Relaxed surfaces of Be3WN4 (Pmn21)

Miller indices refer to the conventional cell with roughly a = 5.8 Å, b = 5.0 Å, c = 4.7 Å. A slab's termination, or an adsorbate's site, needn't be the most stable one. Unless it was free, the lattice is the bulk crystal's, which may come from another functional.

A (010) slab (18 Be, 24 N and 6 W atoms), relaxed in r2SCAN:
48
Lattice="4.6915 0 0 0 5.9276 0 0 0 28.4593" pbc="T T F"
N 4.077 1.434 7.326
N 4.077 4.493 7.326
Be 2.492 1.455 7.605
Be 2.492 4.473 7.605
Be 0.125 0 7.662
N 1.771 0 8.069
N 1.863 2.964 8.077
W 4.683 2.964 8.137
W 2.264 0 9.958
N 4.105 2.964 9.972
N 4.065 0 10.095
Be 2.404 2.964 10.14
N 1.722 1.549 10.835
Be 4.643 1.521 10.825
N 1.722 4.379 10.835
Be 4.643 4.407 10.825
N 4.069 1.442 12.494
Be 2.315 1.472 12.496
Be 2.315 4.456 12.496
N 4.069 4.485 12.494
N 1.728 0 13.279
Be 4.666 0 13.266
N 1.803 2.964 13.392
W 4.635 2.964 13.398
W 2.289 0 15.061
N 4.148 0 15.067
Be 2.32 2.964 15.193
N 4.073 2.964 15.18
N 1.724 1.522 15.965
Be 4.66 1.492 15.963
N 1.724 4.406 15.965
Be 4.66 4.435 15.963
Be 2.297 1.443 17.634
N 4.068 1.415 17.625
Be 2.297 4.485 17.634
N 4.068 4.513 17.625
Be 0.058 0 18.32
N 1.72 2.964 18.364
N 1.76 0 18.488
W 4.61 2.964 18.501
W 2.337 0 20.322
N 4.209 0 20.383
N 4.117 2.964 20.39
Be 2.471 2.964 20.797
Be 0.146 1.509 20.855
Be 0.146 4.419 20.855
N 1.732 1.529 21.133
N 1.732 4.398 21.133

A (110) slab (18 Be, 24 N and 6 W atoms), relaxed in r2SCAN:
48
Lattice="4.6915 0 0 0 7.8325 0 0 0 25.8578" pbc="T T F"
N 1.685 7.182 7.459
Be 0.09 7.16 7.692
N 4.038 5.696 7.792
Be 2.424 5.803 7.968
N 1.661 2.293 8.463
W 2.298 0.597 8.663
N 4.181 0.579 8.661
Be 0.09 2.12 8.777
N 1.823 5.019 9.353
W 4.653 4.999 9.365
Be 2.324 3.311 9.659
N 4.046 3.256 9.72
Be 0.022 7.804 10.418
N 1.767 7.821 10.385
Be 2.36 6.245 10.745
N 4.117 6.181 10.725
N 1.737 2.744 11.267
Be 4.673 2.736 11.289
Be 2.333 1.096 11.58
N 4.098 1.117 11.572
Be 4.69 5.609 12.29
N 1.758 5.655 12.268
W 2.309 3.905 12.597
N 4.169 3.892 12.597
W 4.655 0.545 13.261
N 1.823 0.558 13.26
N 4.104 6.628 13.59
Be 2.345 6.673 13.568
N 1.752 3.333 14.285
Be 4.679 3.355 14.278
Be 2.327 1.715 14.569
N 4.082 1.706 14.591
Be 0.014 6.038 15.113
N 1.772 6.102 15.133
Be 2.368 4.479 15.439
N 4.113 4.462 15.473
N 1.7 1.195 16.138
Be 4.67 1.139 16.199
W 2.307 7.284 16.492
N 4.169 7.263 16.505
Be 2.436 2.33 17.08
N 1.835 3.871 17.197
W 4.644 3.853 17.195
N 4.007 2.158 17.395
Be 0.079 6.48 17.89
N 1.693 6.587 18.066
Be 2.436 5.122 18.166
N 4.031 5.101 18.399

A (120) slab (30 Be, 40 N and 10 W atoms), relaxed in r2SCAN:
80
Lattice="4.6915 0 0 0 12.9134 0 0 0 27.375" pbc="T T F"
N 4.01 3.454 7.436
Be 2.406 3.467 7.616
N 1.671 4.945 7.613
Be 0.076 4.858 7.812
N 4.019 0.544 8.518
N 1.789 2.198 8.526
Be 2.437 0.68 8.748
W 4.634 2.265 8.682
W 2.304 5.786 9.118
N 4.182 5.785 9.112
N 1.675 7.47 9.438
Be 0.101 12.317 9.407
Be 0.099 7.224 9.685
N 4.058 10.873 9.71
N 1.738 12.486 9.801
Be 2.462 10.986 9.974
N 4.13 3.03 10.397
Be 2.463 3.183 10.648
Be 0.036 4.652 10.603
N 1.779 4.708 10.603
Be 2.343 8.109 10.871
N 4.07 8.056 10.922
W 4.667 9.835 11.081
N 1.835 9.867 11.084
W 2.262 0.349 11.521
N 4.064 0.391 11.665
Be 4.659 2.065 11.745
N 1.737 2.117 11.764
Be 2.341 5.44 12.067
N 4.106 5.446 12.053
N 1.747 7.096 12.242
Be 4.682 7.084 12.258
N 4.094 10.549 12.729
Be 2.351 10.578 12.794
N 1.712 12.2 12.933
Be 4.639 12.226 12.933
Be 2.336 2.688 13.331
N 4.091 2.66 13.32
N 1.829 4.426 13.52
W 4.66 4.42 13.512
W 2.314 7.803 13.863
N 4.174 7.796 13.855
Be 4.682 9.535 14.044
N 1.745 9.563 14.055
N 4.058 0.022 14.442
Be 2.293 12.91 14.442
Be 0.005 1.645 14.581
N 1.748 1.674 14.646
Be 2.337 5.139 15.117
N 4.093 5.127 15.133
N 1.76 6.777 15.322
Be 4.687 6.782 15.308
N 4.083 10.105 15.611
Be 2.314 10.157 15.63
N 1.719 11.831 15.71
W 4.608 11.874 15.854
W 2.321 2.387 16.294
N 4.181 2.356 16.291
Be 4.688 4.113 16.504
N 1.724 4.167 16.453
Be 0.118 9.039 16.727
N 4.125 7.514 16.772
Be 2.382 7.57 16.772
N 1.784 9.193 16.978
Be 0.116 1.236 17.401
N 4.084 12.649 17.574
N 1.712 1.35 17.665
Be 2.444 4.998 17.69
N 4.021 4.753 17.937
Be 2.447 12.819 17.968
N 1.837 6.437 18.263
W 4.65 6.436 18.257
Be 0.091 11.542 18.627
W 2.288 9.957 18.693
N 4.135 10.024 18.849
N 1.673 11.678 18.857
Be 2.422 7.364 19.563
N 4.017 7.277 19.762
Be 0.06 8.755 19.759
N 1.664 8.769 19.939
